Relaxed structures from a DFT study of the reaction O-Hf(C5H5)(NMe2)2* + O3 → O-Hf(NMe2)2(C5H5O3)* (oxidant's insertion; following O-H* + HfCp(NMe2)3 → O-Hf(C5H5)(NMe2)2* + HNMe2; the grafted Hf is bonded to one O of the surface) on α-cristobalite SiO2(101) with 4.9 single silanols per nm²

They can include metastable forms and reference structures, such as a clean host or a free molecule. Learned potentials proposed many of the starting structures, and made any amorphous part.

A slab (C9H32HfN2O67Si32), relaxed in r2SCAN+rVV10 with the first 40 atoms held:
143
Lattice="12.8567 0 0 -2.0524 12.6918 0 0 0 25" pbc="T T F"
H 7.08 2.814 6
H 3.353 5.987 6
H -0.375 9.16 6
H 8.755 12.333 6
H 1.73 0.184 6.474
H 10.859 3.357 6.474
H 7.132 6.53 6.474
H 3.405 9.703 6.474
O 5.86 1.102 7.332
O 2.133 4.275 7.332
O 11.262 7.448 7.332
O 7.535 10.621 7.332
Si 6.589 2.542 7.355
Si 2.862 5.715 7.355
Si -0.866 8.888 7.355
Si 8.264 12.061 7.355
Si 2.254 0.294 7.843
O 9.266 0.518 7.774
Si 11.383 3.467 7.843
O 5.539 3.691 7.774
Si 7.656 6.64 7.843
O 1.812 6.864 7.774
Si 3.929 9.813 7.843
O 10.942 10.037 7.774
O 0 2.816 7.898
O 9.129 5.989 7.898
O 5.402 9.162 7.898
O 1.675 12.335 7.898
Si 5.232 0.017 8.345
O 2.383 1.84 8.29
Si 1.505 3.19 8.345
O 11.512 5.013 8.29
Si 10.634 6.363 8.345
O 7.785 8.186 8.29
Si 6.907 9.536 8.345
O 4.058 11.358 8.29
O 7.806 2.577 8.414
O 4.078 5.75 8.414
O 0.351 8.923 8.414
O 9.48 12.096 8.414
Si 1.647 8.065 8.846
Si 10.779 11.24 8.842
Si 9.109 1.72 8.854
O 10.408 2.678 8.863
Si 5.376 4.894 8.861
O 6.682 5.845 8.864
O 2.953 9.017 8.866
O -0.774 12.193 8.864
O 1.52 3.859 9.807
O 10.648 7.011 9.822
O 6.972 10.144 9.832
O 5.235 0.606 9.856
O 1.417 7.479 10.333
O 10.565 10.659 10.328
O 8.95 1.15 10.357
O 5.18 4.36 10.378
O 0.128 2.157 11.232
O 9.214 5.341 11.242
Si 4.622 0.392 11.338
Si 0.874 3.594 11.253
Si 9.987 6.764 11.269
O 5.463 8.513 11.251
Si 6.291 9.906 11.268
O 1.742 11.695 11.38
O 5.299 11.149 11.539
O -0.173 4.769 11.613
O 8.961 7.958 11.623
O 3.64 1.627 11.687
Si 11.07 10.862 11.847
Si 9.432 1.367 11.891
Si 5.661 4.556 11.917
Si 1.917 7.671 11.855
O 3.387 7.037 12.042
O 7.136 3.941 12.127
O -0.338 10.191 12.058
O 10.912 0.775 12.15
O -1.624 12.423 12.234
O 9.518 2.933 12.271
O 2.058 3.646 12.343
O 5.762 6.115 12.346
O 2.042 9.23 12.26
O 5.806 0.373 12.447
Si 12.469 1.119 12.373
Si 8.682 4.309 12.379
O 11.156 6.777 12.385
Si 4.903 7.485 12.371
O 7.417 9.896 12.426
Si 1.185 10.594 12.431
Si -0.393 5.904 12.747
Si 5.105 12.218 12.74
O 8.388 0.573 12.832
Si 3.351 2.782 12.788
O 0.887 6.89 12.83
Si 8.775 9.083 12.781
O 10.002 10.132 12.808
O 4.637 3.76 12.885
O -0.126 1.78 13.841
O 8.861 4.993 13.846
O 5.065 8.295 13.773
O 1.31 11.138 13.942
H 0.805 1.822 14.115
H 5.17 10.456 14.089
O 4.963 11.401 14.137
O 2.876 2.159 14.202
H 9.767 5.065 14.174
O -0.736 5.213 14.183
H 8.342 7.53 14.325
O 8.71 8.415 14.252
H -0.347 4.351 14.364
H 2.274 8.501 14.449
H 4.843 7.894 14.631
H 3.419 1.602 14.819
H -1.478 10.704 14.769
H 10.234 11.953 15.274
H 5.781 1.707 15.493
C 2.223 8.298 15.518
H 3.778 12.632 15.495
C 10.963 11.218 15.637
H 3.674 9.967 15.737
O 2.902 7.044 15.791
H 0.095 7.576 15.829
Hf 1.055 11.697 15.806
C 5.485 0.811 16.056
C 0.858 8.284 16.121
H 10.428 10.463 16.228
N 4.037 0.765 16.263
O 4.185 7.467 16.334
C 3.005 9.358 16.352
N -0.837 11.842 16.415
H 3.912 2.821 16.741
H 6.017 0.823 17.014
C 3.59 1.849 17.134
C 0.768 9.215 17.09
C 1.949 10.106 17.15
H 2.502 1.868 17.198
O 3.803 8.537 17.22
H 0.046 0.52 17.522
H -0.103 9.353 17.721
C -1.303 12.383 17.675
H 4.004 1.744 18.144
H 2.272 10.448 18.135
H 1.583 0.064 18.276
H -1.82 11.613 18.263

A slab (C9H32HfN2O67Si32), relaxed in r2SCAN+rVV10 with the first 40 atoms held:
143
Lattice="12.8567 0 0 -2.0524 12.6918 0 0 0 25" pbc="T T F"
H 7.08 2.814 6
H 3.353 5.987 6
H -0.375 9.16 6
H 8.755 12.333 6
H 1.73 0.184 6.474
H 10.859 3.357 6.474
H 7.132 6.53 6.474
H 3.405 9.703 6.474
O 5.86 1.102 7.332
O 2.133 4.275 7.332
O 11.262 7.448 7.332
O 7.535 10.621 7.332
Si 6.589 2.542 7.355
Si 2.862 5.715 7.355
Si -0.866 8.888 7.355
Si 8.264 12.061 7.355
Si 2.254 0.294 7.843
O 9.266 0.518 7.774
Si 11.383 3.467 7.843
O 5.539 3.691 7.774
Si 7.656 6.64 7.843
O 1.812 6.864 7.774
Si 3.929 9.813 7.843
O 10.942 10.037 7.774
O 0 2.816 7.898
O 9.129 5.989 7.898
O 5.402 9.162 7.898
O 1.675 12.335 7.898
Si 5.232 0.017 8.345
O 2.383 1.84 8.29
Si 1.505 3.19 8.345
O 11.512 5.013 8.29
Si 10.634 6.363 8.345
O 7.785 8.186 8.29
Si 6.907 9.536 8.345
O 4.058 11.358 8.29
O 7.806 2.577 8.414
O 4.078 5.75 8.414
O 0.351 8.923 8.414
O 9.48 12.096 8.414
Si 9.107 1.72 8.848
Si 10.775 11.239 8.844
O 10.408 2.677 8.863
Si 5.377 4.892 8.852
O 6.68 5.846 8.866
Si 1.65 8.068 8.851
O 2.956 9.017 8.865
O -0.774 12.189 8.866
O 5.3 0.653 9.826
O 1.538 3.806 9.836
O 10.647 6.998 9.832
O 6.921 10.148 9.839
O 8.933 1.129 10.338
O 5.176 4.315 10.349
O 10.526 10.66 10.327
O 1.448 7.515 10.356
O 1.856 11.605 11.186
Si 4.651 0.346 11.266
O 0.099 2.138 11.279
Si 0.902 3.541 11.29
O 9.247 5.325 11.278
Si 10.019 6.746 11.296
O 5.559 8.475 11.345
Si 6.323 9.902 11.315
O 3.585 1.522 11.594
O -0.097 4.751 11.654
O 9.003 7.94 11.677
O 5.3 11.099 11.677
Si -1.748 10.825 11.822
Si 9.451 1.337 11.858
Si 5.701 4.484 11.872
Si 1.955 7.695 11.881
O -0.277 10.176 11.899
O 7.174 3.857 12.047
O 10.912 0.685 12.078
O 3.423 7.053 12.072
O 9.585 2.901 12.228
O -1.598 12.38 12.243
O 5.778 6.03 12.315
O 2.07 9.243 12.341
Si 1.219 10.625 12.317
O 5.794 0.383 12.413
Si 12.455 1.052 12.377
O 2.085 3.521 12.399
Si 8.706 4.251 12.368
O 11.204 6.745 12.398
Si 4.959 7.422 12.419
O 7.512 9.949 12.407
Si 3.414 2.664 12.716
O 8.396 0.589 12.821
O 4.683 3.652 12.827
Si -0.338 5.892 12.778
O 0.93 6.894 12.847
Si 8.827 9.092 12.81
O 10.123 10.057 12.84
Si 5.093 12.258 12.788
O 1.252 11.399 13.719
O -0.169 1.68 13.86
O 8.792 4.859 13.867
O 5.163 8.104 13.875
O 3.218 1.862 14.137
H 9.659 5.096 14.214
O -0.639 5.197 14.218
H -0.326 4.294 14.342
O 8.678 8.49 14.302
O 4.85 11.652 14.27
H 0.448 1.195 14.439
H 7.852 8.045 14.511
H 2.172 8.12 14.571
H 5.323 10.862 14.551
H 4.654 7.803 14.65
H 5.87 1.601 14.848
H 3.139 10.312 14.885
H 3.635 2.19 14.957
H -1.285 10.835 15.048
H 10.216 11.955 15.224
Hf 1.143 12.384 15.421
C 2.3 8.402 15.614
C -1.729 11.584 15.71
C 2.864 9.842 15.827
C 5.767 1.591 15.935
N -0.785 12.666 15.989
O 3.391 7.555 16.06
N 4.49 1.009 16.323
H 6.608 1.016 16.34
H 5.861 2.624 16.296
C 1.057 8.357 16.428
H 0.434 7.475 16.492
O 4.13 9.624 16.467
H -0.212 1.358 16.606
H 10.828 11.071 16.632
C 1.808 10.594 16.656
C 0.733 0.922 16.955
C 0.825 9.545 17.003
H 1.436 1.741 17.121
O 3.962 8.341 17.123
H 2.27 11.038 17.547
H -0.025 9.742 17.648
C 4.308 1.04 17.766
H 0.531 0.44 17.921
H 3.372 0.547 18.059
H 4.26 2.07 18.144
H 5.123 0.522 18.29
